Relaxed structures from a DFT study of atomic H adsorbed on bare C54-TiSi2(001)

They can include metastable forms and reference structures, such as a clean host or a free molecule. Learned potentials proposed many of the starting structures, and made any amorphous part.

A slab (1 H, 64 Si and 32 Ti atoms), relaxed in r2SCAN+rVV10 with the first 48 atoms held:
97
Lattice="12.5473 0 0 -1.763 12.492 0 0 0 23" pbc="T T F"
Si 4.962 0.254 5
Ti 2.242 0.781 5
Si 12.07 1.307 5
Si 9.447 1.816 5
Ti 6.727 2.342 5
Si 4.008 2.869 5
Si 1.384 3.377 5
Ti 11.212 3.904 5
Si 8.493 4.43 5
Si 5.869 4.939 5
Ti 3.15 5.465 5
Si 0.43 5.992 5
Si 10.354 6.5 5
Ti 7.635 7.027 5
Si 4.915 7.553 5
Si 2.292 8.062 5
Ti -0.428 8.588 5
Si 9.4 9.115 5
Si 6.776 9.623 5
Ti 4.057 10.15 5
Si 1.337 10.676 5
Si -1.286 11.184 5
Ti 8.542 11.711 5
Si 5.822 12.238 5
Ti 0 0 7.127
Si 9.828 0.527 7.127
Si 7.204 1.035 7.127
Ti 4.485 1.562 7.127
Si 1.765 2.088 7.127
Si 11.689 2.596 7.127
Ti 8.97 3.123 7.127
Si 6.25 3.65 7.127
Si 3.627 4.158 7.127
Ti 0.907 4.684 7.127
Si 10.735 5.211 7.127
Si 8.112 5.719 7.127
Ti 5.392 6.246 7.127
Si 2.673 6.773 7.127
Si 0.049 7.281 7.127
Ti 9.877 7.808 7.127
Si 7.157 8.334 7.127
Si 4.534 8.842 7.127
Ti 1.815 9.369 7.127
Si -0.905 9.896 7.127
Si 9.019 10.404 7.127
Ti 6.299 10.931 7.127
Si 3.58 11.457 7.127
Si 0.956 11.965 7.127
Si 1.84 5.716 9.249
Ti 11.654 6.26 9.237
Ti 8.088 9.37 9.245
Ti 4.526 12.482 9.246
Si 3.557 0.532 9.254
Si 0.919 1.055 9.265
Ti 10.762 1.564 9.333
Si 8.072 2.046 9.261
Si 5.427 2.531 9.287
Ti 2.694 3.124 9.327
Si -0.053 3.71 9.311
Si 9.877 4.184 9.272
Si 4.472 5.184 9.274
Si 8.932 6.825 9.295
Si 6.302 7.317 9.261
Si 0.89 8.317 9.253
Si 10.812 8.808 9.289
Si 5.359 9.938 9.29
Si 2.744 10.421 9.255
Ti 0.028 10.927 9.335
Si 9.871 11.426 9.261
Si 7.252 11.916 9.294
Ti 7.171 4.679 9.358
Ti 3.606 7.802 9.351
Si 3.34 1.74 11.348
Si 11.289 0.083 11.379
Ti 8.596 0.728 11.404
Ti 0.438 2.361 11.409
Si 10.274 3.064 11.404
Si 7.74 3.164 11.388
Ti 5.047 3.867 11.369
Ti 9.358 5.51 11.397
Si 6.685 6.229 11.402
Si 4.178 6.3 11.426
Ti 1.406 6.993 11.363
Si 11.228 7.485 11.432
Ti 5.778 8.641 11.394
Si 3.067 9.287 11.376
Si 0.536 9.441 11.386
Ti 10.396 10.12 11.402
Ti 2.214 11.712 11.391
Si -0.488 12.418 11.395
Si 5.894 1.164 11.481
Si 2.084 4.437 11.461
Si -0.466 5.141 11.469
Si 8.512 8.183 11.467
Si 7.675 10.548 11.465
Si 4.939 11.295 11.461
H 1.576 3.426 12.646

A slab (1 H, 64 Si and 32 Ti atoms), relaxed in r2SCAN+rVV10 with the first 48 atoms held:
97
Lattice="12.5473 0 0 -1.763 12.492 0 0 0 23" pbc="T T F"
Si 4.962 0.254 5
Ti 2.242 0.781 5
Si 12.07 1.307 5
Si 9.447 1.816 5
Ti 6.727 2.342 5
Si 4.008 2.869 5
Si 1.384 3.377 5
Ti 11.212 3.904 5
Si 8.493 4.43 5
Si 5.869 4.939 5
Ti 3.15 5.465 5
Si 0.43 5.992 5
Si 10.354 6.5 5
Ti 7.635 7.027 5
Si 4.915 7.553 5
Si 2.292 8.062 5
Ti -0.428 8.588 5
Si 9.4 9.115 5
Si 6.776 9.623 5
Ti 4.057 10.15 5
Si 1.337 10.676 5
Si -1.286 11.184 5
Ti 8.542 11.711 5
Si 5.822 12.238 5
Ti 0 0 7.127
Si 9.828 0.527 7.127
Si 7.204 1.035 7.127
Ti 4.485 1.562 7.127
Si 1.765 2.088 7.127
Si 11.689 2.596 7.127
Ti 8.97 3.123 7.127
Si 6.25 3.65 7.127
Si 3.627 4.158 7.127
Ti 0.907 4.684 7.127
Si 10.735 5.211 7.127
Si 8.112 5.719 7.127
Ti 5.392 6.246 7.127
Si 2.673 6.773 7.127
Si 0.049 7.281 7.127
Ti 9.877 7.808 7.127
Si 7.157 8.334 7.127
Si 4.534 8.842 7.127
Ti 1.815 9.369 7.127
Si -0.905 9.896 7.127
Si 9.019 10.404 7.127
Ti 6.299 10.931 7.127
Si 3.58 11.457 7.127
Si 0.956 11.965 7.127
Ti 6.274 0.01 9.244
Ti 2.696 3.117 9.236
Ti 11.655 6.244 9.247
Ti 8.081 9.376 9.247
Si 3.541 0.571 9.284
Si 0.902 1.072 9.264
Ti 10.753 1.565 9.347
Si 8.056 2.062 9.26
Si 5.424 2.554 9.285
Si -0.04 3.708 9.297
Si 9.864 4.201 9.261
Si 4.467 5.19 9.256
Si 1.858 5.662 9.319
Si 8.92 6.829 9.293
Si 6.302 7.319 9.271
Si 0.914 8.29 9.271
Si 10.82 8.789 9.291
Si 5.354 9.947 9.288
Si 2.721 10.435 9.252
Ti 0.026 10.93 9.345
Si 9.876 11.424 9.263
Si 7.245 11.923 9.291
Ti 7.159 4.703 9.369
Ti 3.608 7.801 9.358
Si 11.287 0.042 11.392
Ti 8.598 0.746 11.389
Si 3.147 1.899 11.438
Ti 0.378 2.397 11.391
Si 10.245 3.1 11.388
Si 7.72 3.173 11.387
Ti 4.991 3.874 11.374
Ti 9.332 5.522 11.395
Si 6.568 6.22 11.421
Ti 5.788 8.673 11.39
Si 3.093 9.323 11.353
Si 0.56 9.425 11.386
Ti 10.424 10.103 11.393
Ti 2.183 11.748 11.39
Si -0.505 12.447 11.393
Si 5.822 1.206 11.457
Si 2.33 4.253 11.468
Si -0.461 5.072 11.485
Si 3.988 6.312 11.473
Ti 1.455 6.997 11.458
Si 11.248 7.437 11.457
Si 8.509 8.176 11.459
Si 7.692 10.568 11.465
Si 4.938 11.329 11.458
H 3.006 6.852 12.696

A slab (1 H, 64 Si and 32 Ti atoms), relaxed in rev-vdW-DF2 with the first 48 atoms held:
97
Lattice="12.6175 0 0 -1.7729 12.5619 0 0 0 23.1288" pbc="T T F"
Si 4.99 0.255 5.028
Ti 2.255 0.785 5.028
Si 12.138 1.314 5.028
Si 9.5 1.826 5.028
Ti 6.765 2.355 5.028
Si 4.03 2.885 5.028
Si 1.392 3.396 5.028
Ti 11.275 3.926 5.028
Si 8.541 4.455 5.028
Si 5.902 4.967 5.028
Ti 3.168 5.496 5.028
Si 0.432 6.026 5.028
Si 10.412 6.536 5.028
Ti 7.678 7.066 5.028
Si 4.942 7.595 5.028
Si 2.305 8.107 5.028
Ti -0.43 8.636 5.028
Si 9.453 9.166 5.028
Si 6.814 9.677 5.028
Ti 4.08 10.207 5.028
Si 1.344 10.736 5.028
Si -1.293 11.247 5.028
Ti 8.59 11.777 5.028
Si 5.855 12.306 5.028
Ti 0 0 7.167
Si 9.883 0.53 7.167
Si 7.244 1.041 7.167
Ti 4.51 1.571 7.167
Si 1.775 2.1 7.167
Si 11.755 2.611 7.167
Ti 9.02 3.141 7.167
Si 6.285 3.67 7.167
Si 3.647 4.181 7.167
Ti 0.912 4.71 7.167
Si 10.795 5.24 7.167
Si 8.157 5.751 7.167
Ti 5.422 6.281 7.167
Si 2.688 6.811 7.167
Si 0.049 7.322 7.167
Ti 9.932 7.852 7.167
Si 7.197 8.381 7.167
Si 4.559 8.892 7.167
Ti 1.825 9.421 7.167
Si -0.91 9.951 7.167
Si 9.069 10.462 7.167
Ti 6.334 10.992 7.167
Si 3.6 11.521 7.167
Si 0.961 12.032 7.167
Si 3.568 0.579 9.339
Si 0.901 1.079 9.322
Si 8.112 2.071 9.323
Si 5.466 2.56 9.342
Ti 2.723 3.142 9.299
Si 9.943 4.2 9.305
Si 4.524 5.204 9.313
Si 1.856 5.696 9.347
Ti -0.887 6.289 9.288
Si 8.993 6.851 9.333
Si 6.335 7.342 9.312
Si 0.92 8.351 9.316
Si 10.874 8.851 9.33
Ti 8.133 9.412 9.298
Si 5.391 9.992 9.338
Si 2.732 10.491 9.315
Si 9.937 11.496 9.305
Si 7.278 11.984 9.335
Ti 4.543 12.557 9.301
Ti 10.815 1.578 9.406
Si -0.035 3.727 9.375
Ti 7.24 4.694 9.413
Ti 3.628 7.849 9.392
Ti 0.025 10.992 9.389
Si 11.319 0.054 11.423
Ti 8.614 0.716 11.439
Ti 5.043 3.878 11.448
Ti 9.429 5.516 11.427
Ti 1.431 7.017 11.444
Ti 5.8 8.665 11.442
Ti 10.461 10.172 11.439
Ti 2.199 11.818 11.446
Si 5.869 1.217 11.517
Si 3.146 1.93 11.517
Ti 0.367 2.369 11.506
Si 10.429 3.056 11.535
Si 7.806 3.185 11.485
Si 2.255 4.325 11.546
Si -0.522 5.151 11.541
Si 6.687 6.216 11.454
Si 4.128 6.322 11.452
Si 11.265 7.525 11.504
Si 8.599 8.189 11.516
Si 3.095 9.36 11.458
Si 0.549 9.486 11.458
Si 7.674 10.614 11.512
Si 4.957 11.343 11.523
Si -0.504 12.486 11.451
H 11.445 2.53 12.753

A slab (1 H, 64 Si and 32 Ti atoms), relaxed in vdW-DF2 with the first 48 atoms held:
97
Lattice="12.8861 0 0 -1.8106 12.8293 0 0 0 23.621" pbc="T T F"
Si 5.096 0.261 5.135
Ti 2.303 0.802 5.135
Si 12.396 1.342 5.135
Si 9.702 1.865 5.135
Ti 6.909 2.405 5.135
Si 4.116 2.946 5.135
Si 1.421 3.468 5.135
Ti 11.515 4.009 5.135
Si 8.722 4.55 5.135
Si 6.028 5.072 5.135
Ti 3.235 5.613 5.135
Si 0.442 6.154 5.135
Si 10.634 6.676 5.135
Ti 7.841 7.217 5.135
Si 5.048 7.757 5.135
Si 2.354 8.28 5.135
Ti -0.44 8.82 5.135
Si 9.654 9.361 5.135
Si 6.959 9.883 5.135
Ti 4.166 10.424 5.135
Si 1.373 10.964 5.135
Si -1.321 11.486 5.135
Ti 8.773 12.027 5.135
Si 5.979 12.568 5.135
Ti 0 0 7.319
Si 10.093 0.541 7.319
Si 7.399 1.063 7.319
Ti 4.606 1.604 7.319
Si 1.813 2.144 7.319
Si 12.005 2.666 7.319
Ti 9.212 3.207 7.319
Si 6.419 3.749 7.319
Si 3.725 4.27 7.319
Ti 0.931 4.811 7.319
Si 11.025 5.352 7.319
Si 8.331 5.873 7.319
Ti 5.538 6.415 7.319
Si 2.745 6.956 7.319
Si 0.05 7.478 7.319
Ti 10.144 8.019 7.319
Si 7.35 8.559 7.319
Si 4.656 9.081 7.319
Ti 1.864 9.622 7.319
Si -0.929 10.163 7.319
Si 9.262 10.685 7.319
Ti 6.469 11.226 7.319
Si 3.677 11.766 7.319
Si 0.982 12.288 7.319
Si 4.695 5.263 9.437
Si 3.614 0.608 9.48
Ti 11.036 1.587 9.531
Si 8.236 2.213 9.512
Si 5.588 2.566 9.491
Si -0.009 3.763 9.525
Si 10.226 4.257 9.49
Si 1.767 5.922 9.463
Ti -0.905 6.413 9.537
Si 9.144 7 9.531
Si 6.524 7.418 9.521
Ti 3.747 7.989 9.535
Si 0.971 8.598 9.54
Si 11.125 9.006 9.49
Si 5.655 10.115 9.479
Si 2.707 10.718 9.456
Si 10.242 11.737 9.461
Si 7.282 12.314 9.493
Si 0.888 1.068 9.555
Ti 2.753 3.234 9.571
Ti 7.36 4.814 9.58
Ti 8.327 9.644 9.596
Ti 0.023 11.237 9.581
Ti 4.626 12.787 9.574
Si 4.044 10.143 11.402
Si 8.875 12.248 11.379
Si 3.445 5.937 11.452
Ti 8.606 0.848 11.602
Ti 5.079 3.867 11.612
Ti 9.672 5.585 11.58
Ti 1.231 7.158 11.622
Ti 6.231 8.848 11.628
Ti 10.718 10.382 11.599
Ti 2.206 12.031 11.609
Si 5.69 1.357 11.708
Si 3.175 1.657 11.695
Ti 0.444 2.474 11.66
Si 10.481 2.979 11.696
Si 7.997 3.4 11.732
Si 0.783 9.739 11.721
Si -0.817 12.745 11.73
Si 6.016 6.287 11.758
Si 11.501 7.94 11.758
Si 9.01 8.122 11.795
Si -0.761 5.706 12.215
Si 2.527 3.841 12.434
Si 8.241 10.199 12.575
Si 4.772 12.174 12.561
H 11.7 2.744 12.755

A slab (1 H, 64 Si and 32 Ti atoms), relaxed in optB88-vdW with the first 48 atoms held:
97
Lattice="12.6778 0 0 -1.7814 12.6219 0 0 0 23.2392" pbc="T T F"
Si 5.014 0.257 5.052
Ti 2.265 0.789 5.052
Si 12.195 1.321 5.052
Si 9.545 1.835 5.052
Ti 6.797 2.366 5.052
Si 4.05 2.899 5.052
Si 1.398 3.412 5.052
Ti 11.329 3.945 5.052
Si 8.581 4.476 5.052
Si 5.93 4.99 5.052
Ti 3.183 5.522 5.052
Si 0.434 6.054 5.052
Si 10.462 6.568 5.052
Ti 7.714 7.1 5.052
Si 4.966 7.632 5.052
Si 2.316 8.146 5.052
Ti -0.433 8.677 5.052
Si 9.498 9.21 5.052
Si 6.847 9.723 5.052
Ti 4.099 10.256 5.052
Si 1.351 10.787 5.052
Si -1.299 11.3 5.052
Ti 8.631 11.833 5.052
Si 5.883 12.365 5.052
Ti 0 0 7.201
Si 9.93 0.532 7.201
Si 7.279 1.046 7.201
Ti 4.532 1.578 7.201
Si 1.783 2.11 7.201
Si 11.811 2.623 7.201
Ti 9.063 3.156 7.201
Si 6.315 3.688 7.201
Si 3.665 4.201 7.201
Ti 0.916 4.733 7.201
Si 10.847 5.265 7.201
Si 8.196 5.779 7.201
Ti 5.448 6.311 7.201
Si 2.701 6.843 7.201
Si 0.049 7.357 7.201
Ti 9.98 7.889 7.201
Si 7.231 8.421 7.201
Si 4.581 8.934 7.201
Ti 1.834 9.466 7.201
Si -0.914 9.999 7.201
Si 9.113 10.512 7.201
Ti 6.364 11.045 7.201
Si 3.617 11.576 7.201
Si 0.966 12.089 7.201
Ti 2.735 3.155 9.334
Si 9.989 4.226 9.338
Ti -0.893 6.323 9.326
Ti 8.172 9.454 9.331
Si 9.985 11.558 9.345
Ti 4.566 12.619 9.334
Si 3.584 0.592 9.375
Si 0.899 1.091 9.361
Ti 10.866 1.585 9.45
Si 8.154 2.079 9.367
Si 5.496 2.562 9.378
Si -0.039 3.755 9.425
Si 4.552 5.229 9.352
Si 1.863 5.713 9.391
Si 9.033 6.891 9.37
Si 6.361 7.38 9.355
Ti 3.646 7.886 9.438
Si 0.931 8.387 9.358
Si 10.928 8.887 9.363
Si 5.418 10.048 9.384
Si 2.74 10.541 9.354
Ti 0.024 11.044 9.445
Si 7.311 12.032 9.381
Ti 7.275 4.715 9.47
Si 11.355 0.031 11.478
Ti 8.652 0.702 11.477
Ti 0.363 2.387 11.544
Si 7.885 3.176 11.545
Ti 5.088 3.89 11.475
Ti 9.454 5.542 11.457
Si 4.131 6.317 11.504
Si 6.682 6.266 11.511
Ti 1.442 7.036 11.478
Ti 5.828 8.723 11.477
Si 3.132 9.441 11.508
Si 0.59 9.506 11.513
Ti 10.532 10.221 11.464
Ti 2.179 11.876 11.472
Si -0.542 12.569 11.5
Si 5.881 1.212 11.577
Si 3.172 1.94 11.571
Si 10.483 3.096 11.579
Si 2.301 4.287 11.633
Si -0.562 5.255 11.635
Si 11.296 7.583 11.555
Si 8.649 8.233 11.575
Si 7.766 10.598 11.599
Si 4.924 11.467 11.617
H 11.493 2.577 12.787

A slab (1 H, 64 Si and 32 Ti atoms), relaxed in RPBE with the first 48 atoms held:
97
Lattice="12.7079 0 0 -1.7856 12.6519 0 0 0 23.2944" pbc="T T F"
Si 5.026 0.257 5.064
Ti 2.271 0.791 5.064
Si 12.225 1.324 5.064
Si 9.568 1.839 5.064
Ti 6.813 2.372 5.064
Si 4.059 2.906 5.064
Si 1.402 3.42 5.064
Ti 11.355 3.954 5.064
Si 8.602 4.487 5.064
Si 5.944 5.002 5.064
Ti 3.19 5.535 5.064
Si 0.435 6.069 5.064
Si 10.486 6.583 5.064
Ti 7.733 7.117 5.064
Si 4.978 7.65 5.064
Si 2.321 8.165 5.064
Ti -0.433 8.698 5.064
Si 9.52 9.232 5.064
Si 6.863 9.746 5.064
Ti 4.109 10.28 5.064
Si 1.354 10.813 5.064
Si -1.302 11.327 5.064
Ti 8.651 11.861 5.064
Si 5.896 12.395 5.064
Ti 0 0 7.218
Si 9.954 0.534 7.218
Si 7.296 1.048 7.218
Ti 4.542 1.582 7.218
Si 1.788 2.115 7.218
Si 11.839 2.629 7.218
Ti 9.085 3.163 7.218
Si 6.33 3.697 7.218
Si 3.673 4.211 7.218
Ti 0.919 4.744 7.218
Si 10.872 5.278 7.218
Si 8.216 5.792 7.218
Ti 5.461 6.326 7.218
Si 2.707 6.86 7.218
Si 0.05 7.374 7.218
Ti 10.003 7.908 7.218
Si 7.249 8.441 7.218
Si 4.592 8.955 7.218
Ti 1.838 9.489 7.218
Si -0.917 10.023 7.218
Si 9.134 10.537 7.218
Ti 6.38 11.071 7.218
Si 3.626 11.604 7.218
Si 0.968 12.118 7.218
Si 3.588 0.584 9.41
Si 0.911 1.087 9.389
Si 8.165 2.084 9.389
Si 5.51 2.578 9.412
Ti 2.742 3.165 9.362
Si -0.041 3.754 9.443
Si 10.017 4.233 9.37
Si 4.554 5.24 9.379
Si 1.875 5.735 9.418
Ti -0.893 6.333 9.35
Si 9.053 6.901 9.404
Si 6.384 7.396 9.378
Si 0.924 8.409 9.382
Si 10.957 8.914 9.402
Ti 8.192 9.48 9.362
Si 5.424 10.064 9.408
Si 2.755 10.567 9.381
Si 10.003 11.577 9.371
Si 7.336 12.068 9.406
Ti 4.574 12.646 9.363
Ti 10.892 1.589 9.473
Ti 7.293 4.728 9.48
Ti 3.653 7.905 9.459
Ti 0.025 11.071 9.454
Si 11.404 0.051 11.499
Ti 8.673 0.718 11.528
Ti 5.076 3.904 11.534
Ti 9.503 5.556 11.513
Si 6.733 6.269 11.528
Si 4.156 6.358 11.526
Ti 1.439 7.067 11.531
Ti 5.845 8.727 11.528
Si 3.117 9.436 11.532
Si 0.552 9.546 11.531
Ti 10.53 10.244 11.527
Ti 2.219 11.905 11.532
Si -0.507 12.581 11.525
Si 5.912 1.229 11.591
Si 3.171 1.942 11.591
Ti 0.371 2.388 11.597
Si 10.507 3.088 11.613
Si 7.875 3.201 11.56
Si 2.27 4.362 11.619
Si -0.513 5.175 11.608
Si 11.346 7.574 11.58
Si 8.665 8.246 11.592
Si 7.722 10.695 11.585
Si 5 11.419 11.597
H 11.501 2.552 12.841

The free adsorbate (2 H atoms), relaxed in optB88-vdW:
2
pbc="F F F"
H 0.364 -0.008 -0.077
H -0.364 0.008 0.077

A slab (64 Si and 32 Ti atoms), relaxed in vdW-DF2 with the first 48 atoms held:
96
Lattice="12.8861 0 0 -1.8106 12.8293 0 0 0 23.621" pbc="T T F"
Si 5.096 0.261 5.135
Ti 2.303 0.802 5.135
Si 12.396 1.342 5.135
Si 9.702 1.865 5.135
Ti 6.909 2.405 5.135
Si 4.116 2.946 5.135
Si 1.421 3.468 5.135
Ti 11.515 4.009 5.135
Si 8.722 4.55 5.135
Si 6.028 5.072 5.135
Ti 3.235 5.613 5.135
Si 0.442 6.154 5.135
Si 10.634 6.676 5.135
Ti 7.841 7.217 5.135
Si 5.048 7.757 5.135
Si 2.354 8.28 5.135
Ti -0.44 8.82 5.135
Si 9.654 9.361 5.135
Si 6.959 9.883 5.135
Ti 4.166 10.424 5.135
Si 1.373 10.964 5.135
Si -1.321 11.486 5.135
Ti 8.773 12.027 5.135
Si 5.979 12.568 5.135
Ti 0 0 7.319
Si 10.093 0.541 7.319
Si 7.399 1.063 7.319
Ti 4.606 1.604 7.319
Si 1.813 2.144 7.319
Si 12.005 2.666 7.319
Ti 9.212 3.207 7.319
Si 6.419 3.749 7.319
Si 3.725 4.27 7.319
Ti 0.931 4.811 7.319
Si 11.025 5.352 7.319
Si 8.331 5.873 7.319
Ti 5.538 6.415 7.319
Si 2.745 6.956 7.319
Si 0.05 7.478 7.319
Ti 10.144 8.019 7.319
Si 7.35 8.559 7.319
Si 4.656 9.081 7.319
Ti 1.864 9.622 7.319
Si -0.929 10.163 7.319
Si 9.262 10.685 7.319
Ti 6.469 11.226 7.319
Si 3.677 11.766 7.319
Si 0.982 12.288 7.319
Si 4.689 5.266 9.437
Si 3.615 0.613 9.482
Ti 11.037 1.587 9.522
Si 8.227 2.207 9.5
Si 5.582 2.57 9.488
Si 0.012 3.755 9.475
Si 10.168 4.231 9.525
Si 1.782 5.924 9.458
Ti -0.898 6.412 9.545
Si 9.148 6.999 9.536
Si 6.529 7.424 9.527
Ti 3.743 7.994 9.532
Si 0.975 8.604 9.539
Si 11.124 9.007 9.492
Si 5.651 10.112 9.477
Si 2.705 10.722 9.454
Si 10.247 11.738 9.466
Si 7.275 12.311 9.489
Si 0.892 1.071 9.565
Ti 2.75 3.236 9.576
Ti 7.35 4.827 9.582
Ti 8.328 9.651 9.605
Ti 0.018 11.247 9.585
Ti 4.622 12.789 9.568
Si 4.018 10.12 11.403
Si 8.84 12.216 11.361
Si 3.473 5.947 11.463
Ti 8.588 0.856 11.603
Ti 0.443 2.558 11.623
Ti 5.108 3.874 11.607
Ti 9.697 5.602 11.606
Ti 1.258 7.166 11.609
Ti 6.23 8.864 11.633
Ti 10.733 10.394 11.606
Ti 2.208 12.034 11.607
Si 5.694 1.355 11.716
Si 3.166 1.647 11.693
Si 10.564 3.019 11.674
Si 8.101 3.416 11.709
Si 0.769 9.742 11.722
Si 6.048 6.296 11.759
Si 11.536 7.948 11.751
Si 9.026 8.123 11.795
Si -0.852 12.797 11.76
Si -0.721 5.704 12.216
Si 2.573 3.846 12.446
Si 4.776 12.159 12.534
Si 8.256 10.19 12.598

A slab (64 Si and 32 Ti atoms), relaxed in optB88-vdW with the first 48 atoms held:
96
Lattice="12.6778 0 0 -1.7814 12.6219 0 0 0 23.2392" pbc="T T F"
Si 5.014 0.257 5.052
Ti 2.265 0.789 5.052
Si 12.195 1.321 5.052
Si 9.545 1.835 5.052
Ti 6.797 2.366 5.052
Si 4.05 2.899 5.052
Si 1.398 3.412 5.052
Ti 11.329 3.945 5.052
Si 8.581 4.476 5.052
Si 5.93 4.99 5.052
Ti 3.183 5.522 5.052
Si 0.434 6.054 5.052
Si 10.462 6.568 5.052
Ti 7.714 7.1 5.052
Si 4.966 7.632 5.052
Si 2.316 8.146 5.052
Ti -0.433 8.677 5.052
Si 9.498 9.21 5.052
Si 6.847 9.723 5.052
Ti 4.099 10.256 5.052
Si 1.351 10.787 5.052
Si -1.299 11.3 5.052
Ti 8.631 11.833 5.052
Si 5.883 12.365 5.052
Ti 0 0 7.201
Si 9.93 0.532 7.201
Si 7.279 1.046 7.201
Ti 4.532 1.578 7.201
Si 1.783 2.11 7.201
Si 11.811 2.623 7.201
Ti 9.063 3.156 7.201
Si 6.315 3.688 7.201
Si 3.665 4.201 7.201
Ti 0.916 4.733 7.201
Si 10.847 5.265 7.201
Si 8.196 5.779 7.201
Ti 5.448 6.311 7.201
Si 2.701 6.843 7.201
Si 0.049 7.357 7.201
Ti 9.98 7.889 7.201
Si 7.231 8.421 7.201
Si 4.581 8.934 7.201
Ti 1.834 9.466 7.201
Si -0.914 9.999 7.201
Si 9.113 10.512 7.201
Ti 6.364 11.045 7.201
Si 3.617 11.576 7.201
Si 0.966 12.089 7.201
Ti 6.342 0.002 9.336
Ti 2.725 3.151 9.335
Ti -0.888 6.314 9.336
Ti 8.171 9.463 9.335
Si 3.581 0.591 9.372
Si 0.91 1.079 9.358
Ti 10.872 1.576 9.435
Si 8.155 2.076 9.359
Si 5.485 2.563 9.373
Si -0.027 3.743 9.388
Si 9.97 4.229 9.353
Si 4.542 5.236 9.353
Si 1.865 5.721 9.385
Si 9.028 6.902 9.371
Si 6.357 7.391 9.358
Ti 3.642 7.888 9.437
Si 0.927 8.387 9.358
Si 10.931 8.875 9.371
Si 5.42 10.054 9.386
Si 2.742 10.538 9.354
Si 9.989 11.549 9.353
Si 7.313 12.032 9.387
Ti 7.256 4.732 9.452
Ti 0.027 11.043 9.451
Si 11.371 0.022 11.51
Ti 8.681 0.729 11.482
Ti 0.388 2.424 11.482
Si 10.371 3.13 11.508
Si 7.834 3.189 11.518
Ti 5.104 3.902 11.468
Ti 9.415 5.565 11.465
Si 4.14 6.33 11.509
Si 6.679 6.276 11.515
Ti 1.449 7.037 11.48
Ti 5.835 8.737 11.481
Si 3.141 9.445 11.511
Si 0.603 9.498 11.517
Ti 10.55 10.213 11.465
Ti 2.182 11.875 11.467
Si -0.553 12.583 11.515
Si 5.873 1.214 11.579
Si 3.194 1.942 11.581
Si 2.35 4.281 11.627
Si -0.51 5.185 11.627
Si 11.322 7.527 11.577
Si 8.64 8.25 11.578
Si 7.797 10.591 11.628
Si 4.941 11.494 11.629
